Relaxed surfaces of CaAl2O4 (P21/m)

Miller indices refer to the conventional cell with roughly a = 5.6 Å, b = 3.8 Å, c = 7.1 Å, beta = 101.2°. A slab's termination, or an adsorbate's site, needn't be the most stable one. Unless it was free, the lattice is the bulk crystal's, which may come from another functional.

A (010) slab with NH3 added as an adsorbate (Al8Ca4H3NO16), relaxed in r2SCAN with the first 14 atoms held:
32
Lattice="5.5594 0 0 -1.3938 6.9127 0 0 0 20.6624" pbc="T T F"
O 4.858 2.096 6.223
Ca 3.467 4.02 6.217
O 3.465 6.491 6.214
O 0.701 6.56 6.223
Al 0.698 0.834 6.305
O 2.074 2.147 6.263
Al 3.457 0.899 6.433
Ca 0.696 2.989 8.104
O -0.735 4.832 8.062
O 2.132 4.813 8.069
Al 0.705 6.053 8.068
Al 3.467 6.152 8.112
O 3.485 0.519 8.213
O 0.679 0.564 8.164
O 0.687 6.394 9.949
O 3.48 6.351 9.997
Al 0.701 0.771 10.056
Al 3.459 0.862 10.081
O 2.038 2.094 10.092
O 4.895 2.075 10.107
Ca 3.463 3.916 10.054
Al 0.702 6.001 11.722
Al 3.474 6.073 11.842
O 0.705 0.408 11.946
O 3.464 0.353 11.95
O -0.703 4.817 11.91
O 2.097 4.773 11.934
Ca 0.66 2.877 12.028
H 3.949 1.694 13.189
H 3.901 3.304 13.593
N 4.425 2.442 13.719
H 4.397 2.194 14.698
